Relaxed structures: Fd-3m Si(111) on P-3m1 Pr2O3(01-11)

4 cells of Si(111) on 2 of Pr2O3(01-11), with [10-1] along [2-1-10]; the film is strained by +3.8% and +1.1% in the plane and −0.9% along its normal. The learned potential PET-MAD placed the film on the substrate, for up to three pairs of terminations. DFT then relaxed up to 6 Å on each side of the interface, with the rest of the substrate held and the rest of the film rigid, and the same atoms of each slab alone.

The interface (H4O42Pr28Si64), relaxed in r2SCAN+rVV10:
138
Lattice="3.8818 0 0 0 13.8092 0 0 0 60.48" pbc="T T F"
O 1.941 5.916 7.481
O 0 12.82 7.481
Pr 3.879 4.766 8.095
Pr 1.938 11.67 8.095
O 1.943 2.801 8.508
O 0.002 9.706 8.508
Pr 3.881 1.032 8.635
Pr 1.94 7.937 8.635
O 0.001 6.829 9.313
O 1.942 13.733 9.313
O 0.001 4.283 10.376
O 1.941 11.188 10.376
Pr 1.94 3.117 11.029
Pr 3.881 10.021 11.029
O 0 1.281 11.226
O 1.941 8.185 11.226
Pr 0 6.363 11.595
Pr 1.941 13.268 11.595
O 1.943 5.23 12.254
O 0.002 12.134 12.254
O 1.941 2.6 13.381
O 0 9.504 13.381
Pr 0 1.487 14.044
Pr 1.941 8.392 14.044
O 0 6.547 14.298
O 1.941 13.452 14.298
Pr 1.941 4.702 14.553
Pr 0 11.607 14.553
O 0 3.59 15.216
O 1.941 10.495 15.216
O 0 0.963 16.317
O 1.941 7.867 16.317
Pr 0 6.755 16.98
Pr 1.941 13.659 16.98
O 1.941 4.91 17.235
O 0 11.815 17.235
Pr 0 3.066 17.489
Pr 1.941 9.97 17.489
O 1.941 1.953 18.152
O 0 8.858 18.152
O 0 6.231 19.254
O 1.941 13.135 19.254
Pr 1.941 5.118 19.916
Pr 0 12.023 19.916
O 0 3.273 20.171
O 1.941 10.178 20.171
Pr 1.941 1.429 20.426
Pr 0 8.334 20.426
O 0 0.316 21.088
O 1.941 7.221 21.088
O 2.191 4.528 22.175
O 3.632 11.433 22.175
Pr 0.266 3.423 22.958
Pr 1.674 10.328 22.958
O 2.187 1.751 23.282
Pr 2.282 6.611 23.35
O 3.637 8.655 23.282
Pr 3.54 13.516 23.35
O 0.333 5.52 24.015
O 1.607 12.424 24.015
O 0.499 3.105 25.384
O 1.442 10.01 25.384
O 2.471 6.773 25.783
O 3.351 13.677 25.783
Pr 2.463 2.022 26.055
Pr 3.36 8.926 26.055
Pr 0.559 5.38 26.319
Pr 1.381 12.284 26.319
O 2.556 4.171 27.345
O 3.266 11.075 27.345
Si 1.018 0.875 28.779
Si 0.921 7.78 28.78
Si 2.731 4.242 29.021
Si 3.091 11.147 29.021
Si 2.936 1.946 29.726
Si 0.832 5.515 29.712
Si 2.885 8.851 29.727
Si 1.108 12.419 29.713
Si 2.926 2.003 32.076
Si 0.913 5.454 32.078
Si 2.896 8.905 32.077
Si 1.026 12.359 32.08
Si 0.975 3.167 32.83
Si 2.866 6.625 32.832
Si 0.965 10.07 32.829
Si 2.955 13.533 32.832
Si 0.97 3.184 35.192
Si 2.911 6.637 35.192
Si 0.97 10.089 35.192
Si 2.911 13.541 35.192
Si 0.971 0.895 35.943
Si 2.912 4.348 35.943
Si 0.971 7.8 35.943
Si 2.912 11.252 35.943
Si 0.97 0.883 38.298
Si 2.911 4.335 38.298
Si 0.97 7.787 38.298
Si 2.911 11.24 38.298
Si 2.912 2.046 39.05
Si 0.971 5.498 39.05
Si 2.912 8.951 39.05
Si 0.971 12.403 39.05
Si 2.911 2.034 41.404
Si 0.97 5.486 41.404
Si 2.911 8.938 41.404
Si 0.97 12.391 41.404
Si 0.971 3.197 42.156
Si 2.912 6.649 42.156
Si 0.971 10.102 42.156
Si 2.912 13.554 42.156
Si 0.97 3.184 44.511
Si 2.911 6.637 44.511
Si 0.97 10.089 44.511
Si 2.911 13.541 44.511
Si 0.971 0.895 45.262
Si 2.912 4.348 45.262
Si 0.971 7.8 45.262
Si 2.912 11.252 45.262
Si 0.969 0.91 47.614
Si 2.909 4.363 47.614
Si 0.969 7.815 47.614
Si 2.909 11.267 47.614
Si 2.909 2.078 48.359
Si 0.969 5.53 48.359
Si 2.909 8.982 48.359
Si 0.969 12.435 48.359
Si 2.903 2.089 50.712
Si 0.962 5.541 50.712
Si 2.903 8.993 50.712
Si 0.962 12.446 50.712
Si 0.965 3.257 51.433
Si 2.905 6.709 51.433
Si 0.965 10.161 51.433
Si 2.905 13.614 51.433
H 0.962 3.265 52.929
H 2.903 6.717 52.929
H 0.962 10.169 52.929
H 2.903 13.622 52.929

The strained slab of Fd-3m Si(111) alone (H4Si64), relaxed in r2SCAN+rVV10:
68
Lattice="3.8818 0 0 0 13.8092 0 0 0 38.4" pbc="T T F"
Si 0.961 0.816 7.325
Si 2.903 4.268 7.324
Si 0.963 7.72 7.324
Si 2.904 11.173 7.325
Si 2.902 1.983 7.872
Si 0.962 5.435 7.872
Si 2.904 8.887 7.873
Si 0.963 12.34 7.874
Si 2.903 2.014 10.256
Si 0.963 5.466 10.256
Si 2.905 8.918 10.256
Si 0.964 12.371 10.257
Si 0.962 3.183 10.997
Si 2.904 6.635 10.997
Si 0.964 10.087 10.997
Si 2.905 13.541 10.997
Si 0.962 3.176 13.365
Si 2.903 6.629 13.365
Si 0.962 10.081 13.365
Si 2.903 13.533 13.365
Si 0.963 0.887 14.117
Si 2.904 4.34 14.117
Si 0.963 7.792 14.117
Si 2.904 11.244 14.117
Si 0.962 0.875 16.471
Si 2.903 4.327 16.471
Si 0.962 7.779 16.471
Si 2.903 11.232 16.471
Si 2.904 2.038 17.223
Si 0.963 5.49 17.223
Si 2.904 8.943 17.223
Si 0.963 12.395 17.223
Si 2.903 2.026 19.578
Si 0.962 5.478 19.578
Si 2.903 8.93 19.578
Si 0.962 12.383 19.578
Si 0.963 3.189 20.329
Si 2.904 6.641 20.329
Si 0.963 10.093 20.329
Si 2.904 13.546 20.329
Si 0.962 3.176 22.684
Si 2.903 6.629 22.684
Si 0.962 10.081 22.684
Si 2.903 13.533 22.684
Si 0.963 0.887 23.436
Si 2.904 4.34 23.436
Si 0.963 7.792 23.436
Si 2.904 11.244 23.436
Si 0.96 0.902 25.787
Si 2.901 4.355 25.787
Si 0.96 7.807 25.787
Si 2.901 11.259 25.787
Si 2.901 2.07 26.532
Si 0.961 5.522 26.532
Si 2.901 8.974 26.532
Si 0.961 12.427 26.532
Si 2.895 2.081 28.886
Si 0.954 5.533 28.886
Si 2.895 8.985 28.886
Si 0.954 12.438 28.886
Si 0.957 3.249 29.606
Si 2.897 6.701 29.606
Si 0.957 10.153 29.606
Si 2.897 13.606 29.606
H 0.954 3.257 31.102
H 2.895 6.709 31.102
H 0.954 10.161 31.102
H 2.895 13.614 31.102
